Relaxed structures from a DFT study of Cu substituting for Ni at the Σ9 (221)[1-10] symmetric tilt grain boundary in CsCl-type NiAl

They can include metastable forms and reference structures, such as a clean host or a free molecule. Learned potentials proposed many of the starting structures, and made any amorphous part.

A bicrystal and its third vector (Al84CuNi83), relaxed in r2SCAN:
168
Lattice="6.075 6.075 -0.0021 -6.075 6.075 -0.0021 0 -0.0094 27.7352" pbc="T T T"
Al -4.052 4.296 0.312
Al -0.001 4.296 0.313
Al 4.049 4.296 0.31
Ni -0.002 2.112 1.285
Ni -4.051 6.524 1.342
Ni -0.001 6.525 1.344
Ni 4.048 6.524 1.344
Ni -2.027 8.188 1.28
Ni 2.024 8.188 1.282
Al -2.026 5.591 2.286
Al 2.023 5.591 2.284
Al -0.002 11.666 2.284
Al -2.027 2.746 2.743
Al 2.023 2.746 2.741
Ni -4.052 4.212 2.741
Ni -0.002 4.211 2.742
Ni 4.048 4.212 2.739
Al -0.002 8.821 2.74
Ni -0.002 1.597 3.661
Ni -2.027 7.673 3.655
Ni 2.023 7.673 3.657
Al -4.051 6.269 4.004
Al -0.002 6.268 4.007
Al 4.048 6.269 4.006
Ni -2.027 4.817 4.538
Ni 2.024 4.817 4.536
Ni -0.002 10.892 4.534
Al -0.002 3.528 5.04
Al -2.027 9.603 5.036
Al 2.023 9.603 5.038
Ni -2.027 2.172 5.441
Ni 2.024 2.172 5.439
Ni -0.002 8.248 5.433
Al -0.002 0.811 5.956
Al -2.026 6.886 5.95
Al 2.023 6.886 5.952
Ni -4.051 5.548 6.413
Ni -0.002 5.547 6.416
Ni 4.048 5.548 6.411
Al -2.027 4.192 6.918
Al 2.023 4.192 6.916
Al -0.002 10.268 6.913
Ni -0.002 2.839 7.403
Ni -2.027 8.914 7.399
Ni 2.023 8.913 7.402
Al -4.052 7.576 7.838
Al -0.002 7.577 7.834
Al 4.048 7.576 7.84
Ni -0.002 0.145 8.363
Ni -2.027 6.22 8.358
Ni 2.022 6.22 8.36
Al -4.055 4.87 8.797
Al -0.002 4.867 8.8
Al 4.05 4.87 8.795
Ni -2.027 3.55 9.311
Ni 2.023 3.551 9.309
Ni -0.002 9.621 9.299
Al -0.002 2.139 9.782
Al -2.03 8.208 9.777
Al 2.025 8.208 9.78
Ni -0.002 6.865 10.144
Ni -4.06 6.865 10.156
Ni 4.055 6.865 10.158
Al -2.052 5.583 10.859
Al 2.047 5.583 10.857
Al -0.002 11.665 10.879
Ni -4.055 4.112 11.104
Ni -0.002 4.125 11.112
Ni 4.05 4.112 11.101
Al -0.003 8.912 11.647
Al -2.029 2.813 11.658
Al 2.023 2.813 11.656
Ni -0.003 1.713 12.304
Ni -2.017 7.776 12.302
Ni 2.011 7.777 12.305
Cu -0.003 6.194 12.441
Ni -4.057 6.186 12.464
Ni 4.051 6.186 12.466
Al -0.003 3.764 13.62
Al -2.062 5.739 13.643
Al 2.056 5.739 13.641
Al -2.02 9.876 13.589
Al 2.014 9.877 13.592
Al -0.003 11.827 13.63
Al -4.043 7.85 14.179
Al -0.003 7.886 14.198
Al 4.038 7.85 14.181
Ni -2.025 3.962 15.156
Ni 2.02 3.962 15.154
Ni -4.057 5.625 15.221
Ni -0.003 5.636 15.185
Ni 4.052 5.625 15.219
Ni -0.003 10.054 15.164
Al -0.003 0.488 16.159
Al -2.024 6.552 16.153
Al 2.019 6.552 16.155
Al -0.002 3.33 16.623
Ni -4.049 7.937 16.609
Ni -0.002 7.933 16.615
Ni 4.045 7.937 16.611
Al -2.027 9.403 16.614
Al 2.023 9.403 16.616
Ni -2.028 4.476 17.537
Ni 2.025 4.476 17.535
Ni -0.002 10.554 17.535
Al -4.052 5.882 17.882
Al -0.002 5.877 17.884
Al 4.048 5.882 17.88
Ni -0.002 1.261 18.409
Ni -2.026 7.331 18.403
Ni 2.021 7.331 18.405
Al -2.029 2.545 18.914
Al 2.024 2.545 18.912
Al -0.002 8.621 18.912
Ni -0.002 3.9 19.316
Ni -2.026 9.977 19.31
Ni 2.022 9.977 19.313
Al -2.027 5.262 19.831
Al 2.023 5.262 19.829
Al -0.002 11.34 19.829
Ni -4.051 6.599 20.282
Ni -0.002 6.598 20.283
Ni 4.047 6.599 20.284
Al -0.002 1.879 20.79
Al -2.027 7.954 20.785
Al 2.022 7.954 20.787
Ni -2.027 3.234 21.278
Ni 2.022 3.234 21.276
Ni -0.003 9.311 21.275
Al -4.052 4.572 21.718
Al -0.003 4.572 21.718
Al 4.047 4.572 21.716
Ni -2.028 5.928 22.241
Ni 2.022 5.928 22.239
Ni -0.003 12.003 22.239
Al -4.052 7.277 22.663
Al -0.003 7.277 22.665
Al 4.047 7.277 22.665
Ni -0.002 2.519 23.18
Ni -2.028 8.595 23.175
Ni 2.023 8.595 23.177
Al -2.027 3.937 23.655
Al 2.023 3.937 23.653
Al -0.002 10.011 23.653
Ni -4.053 5.29 24.037
Ni -0.003 5.29 24.036
Ni 4.047 5.29 24.035
Al -0.002 0.481 24.757
Al -2.027 6.556 24.752
Al 2.023 6.556 24.754
Ni -4.053 8.023 24.967
Ni -0.003 8.023 24.969
Ni 4.048 8.023 24.969
Al -0.002 3.256 25.522
Al -2.027 9.331 25.518
Al 2.023 9.331 25.52
Ni -2.026 4.351 26.177
Ni 2.023 4.351 26.175
Ni -0.001 10.426 26.174
Ni -4.051 5.954 26.347
Ni -0.001 5.954 26.347
Ni 4.048 5.954 26.345
Al -0.001 0.314 27.5
Al -2.026 2.253 27.457
Al 2.023 2.253 27.455
Al -2.026 6.389 27.496
Al 2.023 6.388 27.498
Al -0.002 8.328 27.455

A bicrystal and its third vector (Al28CuNi27), relaxed in r2SCAN:
56
Lattice="4.05 0 -0.0005 2.025 6.075 -0.0075 -0.0036 -0.0329 27.7511" pbc="T T T"
Al 4.051 4.297 0.309
Ni 2.024 0.45 1.344
Ni 4.049 2.114 1.279
Al 2.024 5.591 2.284
Al 2.023 2.744 2.741
Ni 4.049 4.213 2.739
Ni 4.048 1.598 3.655
Al 2.023 0.193 4.007
Ni 2.023 4.817 4.535
Al 4.048 3.526 5.036
Ni 2.022 2.171 5.432
Al 4.047 0.81 5.948
Ni 4.047 5.54 6.413
Al 2.022 4.19 6.916
Ni 4.046 2.842 7.397
Al 2.022 1.501 7.829
Ni 4.047 0.146 8.348
Al 4.047 4.868 8.801
Ni 2.022 3.54 9.307
Al 4.047 2.133 9.772
Ni 2.022 0.809 10.143
Al 2.022 5.57 10.819
Ni 4.047 4.095 11.117
Al 2.022 2.836 11.668
Ni 4.046 1.661 12.29
Cu 2.021 0.097 12.433
Al 4.045 3.714 13.632
Al 2.021 5.701 13.655
Al 2.021 1.755 14.214
Ni 2.02 3.928 15.173
Ni 4.045 5.588 15.201
Al 4.044 0.424 16.171
Ni 2.019 1.81 16.63
Al 4.044 3.285 16.64
Ni 2.019 4.428 17.559
Al 4.044 5.831 17.9
Ni 4.044 1.21 18.418
Al 2.019 2.497 18.931
Ni 4.044 3.855 19.332
Al 2.019 5.216 19.849
Ni 2.018 0.478 20.302
Al 4.044 1.83 20.803
Ni 2.019 3.183 21.294
Al 4.044 4.524 21.733
Ni 2.02 5.878 22.257
Al 2.019 1.152 22.681
Ni 4.044 2.472 23.193
Al 2.019 3.889 23.669
Ni 4.044 5.242 24.054
Al 4.044 0.434 24.77
Ni 2.019 1.902 24.982
Al 4.044 3.207 25.536
Ni 2.019 4.305 26.188
Ni 4.044 5.91 26.363
Al 4.043 0.266 27.514
Al 2.017 2.206 27.468
